Relaxed structures: R-3m PtCoO2(0001) on C2/m Y2Si2O7(010)

14 cells of PtCoO2(0001) on 3 of Y2Si2O7(010), with [10-10] along [001]; the film is strained by +2.8% and −3.5% in the plane and +0.4% along its normal. The learned potential PET-MAD placed the film on the substrate, for up to three pairs of terminations. DFT then relaxed up to 6 Å on each side of the interface, with the rest of the substrate held and the rest of the film rigid, and the same atoms of each slab alone.

The interface (28 Co, 161 O, 28 Pt, 30 Si and 30 Y atoms), relaxed in r2SCAN+rVV10:
277
Lattice="4.7177 0 0 0.5224 20.1975 0 0 0 46.08" pbc="T T F"
O 0.862 1.823 6.643
Y 4.017 3.368 6.591
O 2.453 4.914 6.641
O 4.181 8.555 6.643
Y 2.618 10.1 6.591
O 1.054 11.646 6.641
O 2.782 15.288 6.643
Y 1.22 16.833 6.591
O 4.374 18.379 6.641
O 2.356 0 8.015
Si 1.636 1.46 8.011
Si 1.68 5.273 8.011
O 0.958 6.732 8.015
Si 0.238 8.193 8.011
Si 5 12.006 8.011
O 4.277 13.465 8.015
Si 3.557 14.925 8.011
Si 3.601 18.738 8.011
O 2.899 2.505 8.168
O 0.418 4.228 8.168
O 1.501 9.237 8.168
O 3.737 10.961 8.168
O 4.82 15.97 8.168
O 2.339 17.693 8.168
O 0.706 1.572 9.364
O 2.613 5.163 9.363
O 4.025 8.304 9.364
O 1.214 11.896 9.363
O 2.627 15.037 9.364
O 4.534 18.628 9.363
Y 4.017 3.368 9.892
Y 2.619 10.1 9.892
Y 1.22 16.833 9.892
Y 0 0.002 10.802
Y 3.319 6.734 10.802
Y 1.921 13.467 10.802
O 3.301 1.765 11.248
O 4.735 4.969 11.249
O 1.902 8.497 11.248
O 3.337 11.701 11.249
O 0.504 15.23 11.248
O 1.938 18.434 11.249
O 1.175 0.807 12.579
Si 2.374 1.897 12.579
O 1.66 3.366 12.579
Si 0.945 4.835 12.579
O 2.145 5.925 12.579
O 4.494 7.54 12.579
Si 0.976 8.63 12.579
O 0.261 10.099 12.579
Si 4.264 11.568 12.579
O 0.746 12.658 12.579
O 3.095 14.272 12.579
Si 4.295 15.362 12.579
O 3.58 16.831 12.579
Si 2.866 18.3 12.579
O 4.065 19.39 12.579
O 3.298 1.777 13.918
O 4.739 4.956 13.918
O 1.9 8.509 13.918
O 3.34 11.688 13.918
O 0.502 15.242 13.918
O 1.942 18.421 13.918
Y 0 0 14.317
Y 3.319 6.732 14.317
Y 1.921 13.465 14.317
Y 4.019 3.366 15.322
Y 2.62 10.099 15.322
Y 1.222 16.831 15.322
O 0.72 1.589 15.721
O 2.599 5.143 15.721
O 4.039 8.322 15.721
O 1.201 11.876 15.721
O 2.641 15.055 15.721
O 4.52 18.608 15.721
O 2.359 0 17.061
Si 1.644 1.469 17.061
O 2.844 2.559 17.061
O 0.475 4.174 17.061
Si 1.675 5.263 17.061
O 0.96 6.732 17.061
Si 0.246 8.202 17.061
O 1.445 9.291 17.061
O 3.795 10.906 17.061
Si 4.994 11.996 17.061
O 4.28 13.465 17.061
Si 3.565 14.934 17.061
O 4.765 16.024 17.061
O 2.396 17.639 17.061
Si 3.596 18.728 17.061
O 0.72 1.589 18.401
O 2.599 5.143 18.401
O 4.039 8.322 18.401
O 1.201 11.876 18.401
O 2.641 15.055 18.401
O 4.52 18.608 18.401
Y 4.019 3.366 18.8
Y 2.62 10.099 18.8
Y 1.222 16.831 18.8
Y 0 0 19.804
Y 3.319 6.732 19.804
Y 1.921 13.465 19.804
O 3.298 1.777 20.203
O 4.739 4.956 20.203
O 1.9 8.509 20.203
O 3.34 11.688 20.203
O 0.502 15.242 20.203
O 1.942 18.421 20.203
O 1.175 0.807 21.543
Si 2.374 1.897 21.543
O 1.66 3.366 21.543
Si 0.945 4.835 21.543
O 2.145 5.925 21.543
O 4.494 7.54 21.543
Si 0.976 8.63 21.543
O 0.261 10.099 21.543
Si 4.264 11.568 21.543
O 0.746 12.658 21.543
O 3.095 14.272 21.543
Si 4.295 15.362 21.543
O 3.58 16.831 21.543
Si 2.866 18.3 21.543
O 4.065 19.39 21.543
O 3.312 1.786 22.878
O 4.748 4.965 22.878
O 1.88 8.48 22.879
O 3.332 11.678 22.871
O 0.49 15.226 22.878
O 1.936 18.434 22.882
Y 3.332 6.745 23.292
Y 1.948 13.49 23.322
Y 5.229 20.19 23.324
Y 2.564 10.086 24.228
Y 4.083 3.373 24.252
Y 1.125 16.848 24.265
O 1.292 11.888 24.746
O 2.541 15.16 24.737
O 0.701 1.503 24.811
O 2.752 5.272 24.816
O 3.879 8.277 24.8
O 4.542 18.674 24.871
O 4.202 13.488 25.61
O 2.856 2.516 25.913
O 0.663 4.258 25.893
O 1.255 9.323 25.95
O 3.794 10.978 25.887
O 2.304 17.674 25.936
Si 4.952 12.106 25.969
Si 3.552 14.916 26
O 4.762 15.985 26.014
Si 1.672 1.422 26.134
Si 1.774 5.433 26.124
O 0.897 6.796 26.201
Si 4.802 8.208 26.152
Si 3.541 18.686 26.162
O 2.93 20.183 26.284
Y 4.084 3.493 27.449
O 2.776 5.332 27.422
O 3.793 8.427 27.436
O 1.058 12.147 27.38
O 2.737 14.926 27.418
O 0.743 1.679 27.457
Y 2.469 10.293 27.46
O 4.233 18.187 27.578
Y 1.32 16.755 27.683
Pt 3.053 14.41 29.43
Pt 0.741 1.523 29.534
Pt 3.08 5.579 29.529
Pt 3.365 8.447 29.549
Pt 0.99 12.589 29.453
Pt 0.777 4.321 29.628
Pt 0.87 7.041 29.629
Pt 0.885 9.837 29.642
Pt 3.394 11.471 29.634
Pt 3.727 17.602 29.573
Pt 1.331 19.014 29.636
Pt 3.12 0.116 29.658
Pt 3.024 2.764 29.709
Pt 0.637 15.239 29.742
O 0.979 12.835 31.537
O 3.325 14.306 31.523
O 0.717 1.399 31.596
O 3.179 5.659 31.578
O 0.852 7.116 31.648
O 3.234 8.555 31.582
O 3.498 17.258 31.565
O 0.939 10.01 31.747
O 3.308 11.42 31.744
O 1.083 15.819 31.668
O 1.181 18.669 31.674
O 3.567 20.14 31.679
O 3.134 2.827 31.797
O 0.79 4.226 31.764
Co 4.773 5.688 32.63
Co 2.455 7.131 32.589
Co 4.842 8.575 32.626
Co 4.916 11.457 32.647
Co 2.578 12.894 32.593
Co 4.98 14.349 32.57
Co 2.678 15.786 32.573
Co 5.086 17.244 32.616
Co 2.772 18.68 32.617
Co 5.171 20.131 32.619
Co 2.315 1.381 32.651
Co 4.721 2.822 32.685
Co 2.392 4.261 32.676
Co 2.523 10.013 32.66
O 3.916 1.363 33.614
O 1.605 2.823 33.634
O 3.995 4.282 33.631
O 1.654 5.734 33.601
O 4.033 7.148 33.586
O 1.726 8.558 33.597
O 4.132 10.019 33.619
O 1.807 11.481 33.613
O 4.181 12.942 33.575
O 1.856 14.37 33.562
O 4.274 15.789 33.571
O 1.977 17.237 33.586
O 4.37 18.703 33.595
O 2.038 20.125 33.599
Pt 3.903 1.378 35.606
Pt 1.581 2.821 35.606
Pt 3.977 4.263 35.606
Pt 1.656 5.706 35.606
Pt 4.052 7.149 35.606
Pt 1.73 8.591 35.606
Pt 4.127 10.034 35.606
Pt 1.805 11.477 35.606
Pt 4.201 12.919 35.606
Pt 1.88 14.362 35.606
Pt 4.276 15.805 35.606
Pt 1.954 17.247 35.606
Pt 4.35 18.69 35.606
Pt 2.029 20.133 35.606
O 3.903 1.381 37.577
O 1.581 2.824 37.577
O 3.977 4.267 37.577
O 1.656 5.709 37.577
O 4.052 7.152 37.577
O 1.73 8.595 37.577
O 4.126 10.037 37.577
O 1.805 11.48 37.577
O 4.201 12.923 37.577
O 1.88 14.365 37.577
O 4.276 15.808 37.577
O 1.954 17.251 37.577
O 4.35 18.694 37.577
O 2.029 20.136 37.577
Co 0.786 1.395 38.582
Co 3.182 2.837 38.582
Co 0.861 4.28 38.582
Co 3.257 5.723 38.582
Co 0.936 7.165 38.582
Co 3.332 8.608 38.582
Co 1.01 10.051 38.582
Co 3.406 11.493 38.582
Co 1.085 12.936 38.582
Co 3.481 14.379 38.582
Co 1.159 15.822 38.582
Co 3.556 17.264 38.582
Co 1.234 18.707 38.582
Co 3.63 20.15 38.582
O 2.377 1.4 39.46
O 4.773 2.843 39.46
O 2.451 4.286 39.46
O 4.847 5.729 39.46
O 2.526 7.171 39.46
O 4.922 8.614 39.46
O 2.6 10.056 39.46
O 4.997 11.499 39.46
O 2.675 12.942 39.46
O 5.071 14.384 39.46
O 2.75 15.827 39.46
O 5.146 17.27 39.46
O 2.824 18.713 39.46
O 5.221 20.155 39.46

The strained slab of R-3m PtCoO2(0001) alone (28 Co, 56 O and 28 Pt atoms), relaxed in r2SCAN+rVV10:
112
Lattice="4.7177 0 0 0.5224 20.1975 0 0 0 23.04" pbc="T T F"
Pt 0.733 1.367 6.611
Pt 3.129 2.81 6.611
Pt 0.808 4.253 6.611
Pt 3.204 5.695 6.611
Pt 0.882 7.138 6.611
Pt 3.278 8.581 6.611
Pt 0.957 10.023 6.611
Pt 3.353 11.466 6.611
Pt 1.032 12.909 6.611
Pt 3.428 14.351 6.611
Pt 1.106 15.794 6.611
Pt 3.502 17.237 6.611
Pt 1.181 18.679 6.611
Pt 3.577 20.122 6.611
O 0.703 1.357 8.652
O 3.099 2.8 8.652
O 0.778 4.242 8.652
O 3.174 5.685 8.652
O 0.852 7.128 8.652
O 3.249 8.57 8.652
O 0.927 10.013 8.652
O 3.323 11.456 8.652
O 1.002 12.899 8.652
O 3.398 14.341 8.652
O 1.076 15.784 8.652
O 3.473 17.227 8.652
O 1.151 18.669 8.652
O 3.547 20.112 8.652
Co 2.304 1.369 9.623
Co 4.7 2.811 9.623
Co 2.378 4.254 9.623
Co 4.774 5.697 9.623
Co 2.453 7.139 9.623
Co 4.849 8.582 9.623
Co 2.527 10.025 9.623
Co 4.924 11.467 9.623
Co 2.602 12.91 9.623
Co 4.998 14.353 9.623
Co 2.677 15.795 9.623
Co 5.073 17.238 9.623
Co 2.751 18.681 9.623
Co 5.148 20.123 9.623
O 3.903 1.379 10.6
O 1.582 2.822 10.6
O 3.978 4.265 10.601
O 1.657 5.707 10.601
O 4.053 7.15 10.601
O 1.731 8.593 10.601
O 4.127 10.035 10.601
O 1.806 11.478 10.601
O 4.202 12.921 10.601
O 1.88 14.363 10.601
O 4.277 15.806 10.601
O 1.955 17.249 10.601
O 4.351 18.692 10.6
O 2.03 20.134 10.601
Pt 3.901 1.379 12.604
Pt 1.579 2.822 12.604
Pt 3.976 4.264 12.604
Pt 1.654 5.707 12.604
Pt 4.05 7.15 12.604
Pt 1.729 8.592 12.604
Pt 4.125 10.035 12.604
Pt 1.803 11.478 12.604
Pt 4.199 12.921 12.604
Pt 1.878 14.363 12.604
Pt 4.274 15.806 12.604
Pt 1.953 17.249 12.604
Pt 4.349 18.691 12.604
Pt 2.027 20.134 12.604
O 3.901 1.383 14.576
O 1.579 2.825 14.576
O 3.976 4.268 14.576
O 1.654 5.711 14.576
O 4.05 7.153 14.576
O 1.729 8.596 14.576
O 4.125 10.039 14.576
O 1.803 11.481 14.576
O 4.199 12.924 14.576
O 1.878 14.367 14.576
O 4.274 15.809 14.576
O 1.952 17.252 14.576
O 4.349 18.695 14.576
O 2.027 20.137 14.576
Co 0.785 1.396 15.581
Co 3.181 2.839 15.581
Co 0.859 4.281 15.581
Co 3.255 5.724 15.581
Co 0.934 7.167 15.581
Co 3.33 8.609 15.581
Co 1.008 10.052 15.581
Co 3.405 11.495 15.581
Co 1.083 12.937 15.581
Co 3.479 14.38 15.581
Co 1.158 15.823 15.581
Co 3.554 17.265 15.581
Co 1.232 18.708 15.581
Co 3.629 20.151 15.581
O 2.375 1.402 16.459
O 4.771 2.844 16.459
O 2.449 4.287 16.459
O 4.846 5.73 16.459
O 2.524 7.172 16.459
O 4.92 8.615 16.459
O 2.599 10.058 16.459
O 4.995 11.5 16.459
O 2.673 12.943 16.459
O 5.069 14.386 16.459
O 2.748 15.828 16.459
O 5.144 17.271 16.459
O 2.823 18.714 16.459
O 5.219 20.157 16.459

The interface (28 Co, 161 O, 28 Pt, 30 Si and 30 Y atoms), relaxed in r2SCAN+rVV10:
277
Lattice="4.7177 0 0 0.5224 20.1975 0 0 0 48" pbc="T T F"
Y 4.017 3.368 7.419
Y 2.618 10.1 7.419
Y 1.22 16.833 7.419
O 0.862 1.823 7.471
O 2.453 4.914 7.469
O 4.181 8.555 7.471
O 1.054 11.646 7.469
O 2.782 15.288 7.471
O 4.374 18.379 7.469
O 2.356 0 8.843
Si 1.636 1.46 8.839
Si 1.68 5.273 8.839
O 0.958 6.732 8.843
Si 0.238 8.193 8.839
Si 5 12.006 8.839
O 4.277 13.465 8.843
Si 3.557 14.925 8.839
Si 3.601 18.738 8.839
O 2.899 2.505 8.996
O 0.418 4.228 8.996
O 1.501 9.237 8.996
O 3.737 10.961 8.996
O 4.82 15.97 8.996
O 2.339 17.693 8.996
O 0.706 1.572 10.192
O 2.613 5.163 10.191
O 4.025 8.304 10.192
O 1.214 11.896 10.191
O 2.627 15.037 10.192
O 4.534 18.628 10.191
Y 4.017 3.368 10.72
Y 2.619 10.1 10.72
Y 1.22 16.833 10.72
Y 0 0.002 11.63
Y 3.319 6.734 11.63
Y 1.921 13.467 11.63
O 3.301 1.765 12.076
O 4.735 4.969 12.077
O 1.902 8.497 12.076
O 3.337 11.701 12.077
O 0.504 15.23 12.076
O 1.938 18.434 12.077
O 1.175 0.807 13.406
Si 2.374 1.897 13.406
O 1.66 3.366 13.406
Si 0.945 4.835 13.406
O 2.145 5.925 13.406
O 4.494 7.54 13.406
Si 0.976 8.63 13.406
O 0.261 10.099 13.406
Si 4.264 11.568 13.406
O 0.746 12.658 13.406
O 3.095 14.272 13.406
Si 4.295 15.362 13.406
O 3.58 16.831 13.406
Si 2.866 18.3 13.406
O 4.065 19.39 13.406
O 3.298 1.777 14.746
O 4.739 4.956 14.746
O 1.9 8.509 14.746
O 3.34 11.688 14.746
O 0.502 15.242 14.746
O 1.942 18.421 14.746
Y 0 0 15.145
Y 3.319 6.732 15.145
Y 1.921 13.465 15.145
Y 4.019 3.366 16.15
Y 2.62 10.099 16.15
Y 1.222 16.831 16.15
O 0.72 1.589 16.549
O 2.599 5.143 16.549
O 4.039 8.322 16.549
O 1.201 11.876 16.549
O 2.641 15.055 16.549
O 4.52 18.608 16.549
O 2.359 0 17.889
Si 1.644 1.469 17.889
O 2.844 2.559 17.889
O 0.475 4.174 17.889
Si 1.675 5.263 17.889
O 0.96 6.732 17.889
Si 0.246 8.202 17.889
O 1.445 9.291 17.889
O 3.795 10.906 17.889
Si 4.994 11.996 17.889
O 4.28 13.465 17.889
Si 3.565 14.934 17.889
O 4.765 16.024 17.889
O 2.396 17.639 17.889
Si 3.596 18.728 17.889
O 0.72 1.589 19.229
O 2.599 5.143 19.229
O 4.039 8.322 19.229
O 1.201 11.876 19.229
O 2.641 15.055 19.229
O 4.52 18.608 19.229
Y 4.019 3.366 19.628
Y 2.62 10.099 19.628
Y 1.222 16.831 19.628
Y 0 0 20.632
Y 3.319 6.732 20.632
Y 1.921 13.465 20.632
O 3.298 1.777 21.031
O 4.739 4.956 21.031
O 1.9 8.509 21.031
O 3.34 11.688 21.031
O 0.502 15.242 21.031
O 1.942 18.421 21.031
O 1.175 0.807 22.371
Si 2.374 1.897 22.371
O 1.66 3.366 22.371
Si 0.945 4.835 22.371
O 2.145 5.925 22.371
O 4.494 7.54 22.371
Si 0.976 8.63 22.371
O 0.261 10.099 22.371
Si 4.264 11.568 22.371
O 0.746 12.658 22.371
O 3.095 14.272 22.371
Si 4.295 15.362 22.371
O 3.58 16.831 22.371
Si 2.866 18.3 22.371
O 4.065 19.39 22.371
O 3.303 1.772 23.71
O 4.736 4.95 23.71
O 1.902 8.492 23.704
O 3.337 11.693 23.703
O 0.506 15.246 23.705
O 1.94 18.435 23.709
Y 4.714 0 24.131
Y 3.325 6.725 24.122
Y 1.917 13.466 24.115
Y 4.017 3.358 25.117
Y 2.619 10.088 25.081
Y 1.23 16.841 25.102
O 0.769 1.589 25.535
O 2.566 5.125 25.507
O 4.071 8.334 25.51
O 1.17 11.826 25.465
O 2.67 15.094 25.461
O 4.478 18.596 25.541
O 4.284 13.458 26.719
O 0.411 4.226 26.849
O 0.951 6.736 26.847
O 1.513 9.245 26.848
O 3.721 10.958 26.82
Si 4.98 11.99 26.815
Si 3.575 14.921 26.811
O 4.831 15.957 26.816
Si 1.664 1.459 26.908
O 2.922 2.503 26.89
Si 1.665 5.271 26.868
Si 0.255 8.208 26.874
O 2.326 17.665 26.901
Si 3.584 18.708 26.916
O 2.888 20.183 26.913
O 1.135 11.71 28.136
O 2.718 15.178 28.14
O 0.769 1.771 28.208
O 2.536 4.971 28.182
O 4.083 8.539 28.179
O 4.497 18.38 28.21
Y 4.044 3.415 28.603
Y 2.614 10.151 28.566
Y 1.202 16.69 28.593
O 1.32 0.59 30.641
O 3.715 2.056 30.593
O 1.389 3.47 30.621
O 3.82 4.874 30.611
O 1.476 6.346 30.636
O 1.577 9.253 30.582
O 3.923 10.68 30.592
O 4.017 13.571 30.633
O 1.683 15.052 30.624
O 4.147 16.465 30.604
O 1.778 17.878 30.598
O 3.874 7.795 30.665
O 1.635 12.128 30.658
O 4.171 19.345 30.651
Co 2.911 0.59 31.518
Co 0.6 2.031 31.55
Co 3.07 6.357 31.521
Co 0.752 7.793 31.525
Co 0.823 10.696 31.546
Co 3.221 12.155 31.546
Co 0.894 13.582 31.528
Co 3.3 15.024 31.531
Co 3.388 17.91 31.539
Co 1.044 19.361 31.522
Co 2.986 3.477 31.58
Co 0.686 4.924 31.559
Co 3.154 9.241 31.572
Co 0.982 16.468 31.609
O 4.513 0.604 32.534
O 2.198 2.039 32.546
O 4.675 6.381 32.538
O 2.349 7.807 32.539
O 4.762 9.262 32.541
O 2.421 10.703 32.544
O 4.822 12.146 32.541
O 2.499 13.608 32.537
O 4.895 15.027 32.548
O 2.644 19.362 32.532
O 4.596 3.487 32.553
O 2.286 4.939 32.551
O 2.601 16.486 32.551
O 4.976 17.936 32.552
Pt 4.512 0.599 34.521
Pt 2.189 2.041 34.526
Pt 4.588 3.486 34.529
Pt 2.269 4.933 34.528
Pt 4.666 6.379 34.523
Pt 2.343 7.81 34.523
Pt 4.741 9.26 34.523
Pt 2.413 10.701 34.525
Pt 4.814 12.145 34.524
Pt 2.492 13.592 34.522
Pt 4.887 15.026 34.527
Pt 2.575 16.478 34.528
Pt 4.962 17.924 34.528
Pt 2.64 19.362 34.52
O 4.508 0.6 36.53
O 2.186 2.043 36.53
O 4.583 3.486 36.53
O 2.261 4.928 36.53
O 4.657 6.371 36.53
O 2.336 7.814 36.53
O 4.732 9.256 36.53
O 2.41 10.699 36.53
O 4.807 12.141 36.53
O 2.485 13.584 36.53
O 4.881 15.027 36.53
O 2.56 16.47 36.53
O 4.956 17.912 36.53
O 2.634 19.355 36.53
Co 1.392 0.611 37.498
Co 3.788 2.054 37.498
Co 1.467 3.497 37.498
Co 3.863 4.939 37.498
Co 1.541 6.382 37.498
Co 3.938 7.825 37.498
Co 1.616 9.268 37.498
Co 4.012 10.71 37.498
Co 1.691 12.153 37.498
Co 4.087 13.595 37.498
Co 1.765 15.038 37.498
Co 4.161 16.481 37.498
Co 1.84 17.924 37.498
Co 4.236 19.366 37.498
O 2.991 0.622 38.44
O 0.669 2.065 38.44
O 3.065 3.508 38.44
O 0.744 4.95 38.44
O 3.14 6.393 38.44
O 0.819 7.836 38.44
O 3.215 9.278 38.44
O 0.893 10.721 38.44
O 3.289 12.164 38.44
O 0.968 13.607 38.44
O 3.364 15.049 38.44
O 1.042 16.492 38.44
O 3.439 17.935 38.44
O 1.117 19.377 38.44
Pt 2.985 0.637 40.549
Pt 0.663 2.08 40.549
Pt 3.059 3.523 40.549
Pt 0.738 4.966 40.549
Pt 3.134 6.408 40.549
Pt 0.812 7.851 40.549
Pt 3.208 9.294 40.549
Pt 0.887 10.736 40.549
Pt 3.283 12.179 40.549
Pt 0.961 13.622 40.549
Pt 3.358 15.064 40.549
Pt 1.036 16.507 40.549
Pt 3.432 17.95 40.549
Pt 1.111 19.392 40.549

The strained slab of R-3m PtCoO2(0001) alone (28 Co, 56 O and 28 Pt atoms), relaxed in r2SCAN+rVV10:
112
Lattice="4.7177 0 0 0.5224 20.1975 0 0 0 23.04" pbc="T T F"
O 1.333 0.583 6.556
O 3.729 2.026 6.556
O 1.408 3.468 6.555
O 3.804 4.911 6.555
O 1.482 6.353 6.556
O 3.879 7.796 6.556
O 1.557 9.239 6.556
O 3.953 10.681 6.556
O 1.632 12.124 6.556
O 4.028 13.567 6.556
O 1.706 15.009 6.556
O 4.102 16.452 6.556
O 1.781 17.895 6.556
O 4.177 19.337 6.556
Co 2.925 0.59 7.445
Co 0.604 2.033 7.445
Co 3 3.475 7.445
Co 0.678 4.918 7.445
Co 3.074 6.361 7.445
Co 0.753 7.803 7.445
Co 3.149 9.246 7.445
Co 0.828 10.689 7.445
Co 3.224 12.131 7.445
Co 0.902 13.574 7.445
Co 3.298 15.017 7.445
Co 0.977 16.459 7.445
Co 3.373 17.902 7.445
Co 1.052 19.345 7.445
O 4.529 0.603 8.456
O 2.207 2.046 8.456
O 4.603 3.489 8.456
O 2.281 4.931 8.456
O 4.678 6.374 8.456
O 2.357 7.817 8.456
O 4.753 9.259 8.456
O 2.431 10.702 8.456
O 4.827 12.145 8.456
O 2.506 13.588 8.456
O 4.902 15.03 8.456
O 2.58 16.473 8.456
O 4.976 17.916 8.456
O 2.655 19.358 8.456
Pt 4.522 0.602 10.436
Pt 2.2 2.045 10.436
Pt 4.596 3.487 10.437
Pt 2.275 4.93 10.437
Pt 4.671 6.373 10.436
Pt 2.349 7.815 10.436
Pt 4.745 9.258 10.436
Pt 2.424 10.701 10.437
Pt 4.82 12.143 10.437
Pt 2.498 13.586 10.436
Pt 4.895 15.029 10.436
Pt 2.573 16.471 10.437
Pt 4.969 17.914 10.437
Pt 2.648 19.357 10.436
O 4.518 0.602 12.44
O 2.196 2.045 12.44
O 4.593 3.487 12.44
O 2.271 4.93 12.44
O 4.667 6.372 12.44
O 2.346 7.815 12.44
O 4.742 9.258 12.44
O 2.42 10.701 12.44
O 4.816 12.143 12.44
O 2.495 13.586 12.44
O 4.891 15.029 12.44
O 2.569 16.471 12.44
O 4.966 17.914 12.44
O 2.644 19.357 12.44
Co 1.402 0.613 13.408
Co 3.798 2.056 13.408
Co 1.476 3.498 13.408
Co 3.873 4.941 13.408
Co 1.551 6.384 13.408
Co 3.947 7.827 13.408
Co 1.626 9.269 13.408
Co 4.022 10.712 13.408
Co 1.7 12.155 13.408
Co 4.097 13.597 13.408
Co 1.775 15.04 13.408
Co 4.171 16.483 13.408
Co 1.85 17.925 13.408
Co 4.246 19.368 13.408
O 3.001 0.624 14.351
O 0.679 2.067 14.351
O 3.075 3.51 14.351
O 0.754 4.952 14.351
O 3.15 6.395 14.351
O 0.828 7.838 14.351
O 3.224 9.28 14.351
O 0.903 10.723 14.351
O 3.299 12.166 14.351
O 0.978 13.608 14.351
O 3.374 15.051 14.351
O 1.052 16.494 14.351
O 3.448 17.936 14.351
O 1.127 19.379 14.351
Pt 2.994 0.639 16.46
Pt 0.673 2.082 16.46
Pt 3.069 3.525 16.46
Pt 0.748 4.967 16.46
Pt 3.144 6.41 16.46
Pt 0.822 7.853 16.46
Pt 3.218 9.295 16.46
Pt 0.897 10.738 16.46
Pt 3.293 12.181 16.46
Pt 0.971 13.623 16.46
Pt 3.368 15.066 16.46
Pt 1.046 16.509 16.46
Pt 3.442 17.951 16.46
Pt 1.121 19.394 16.46
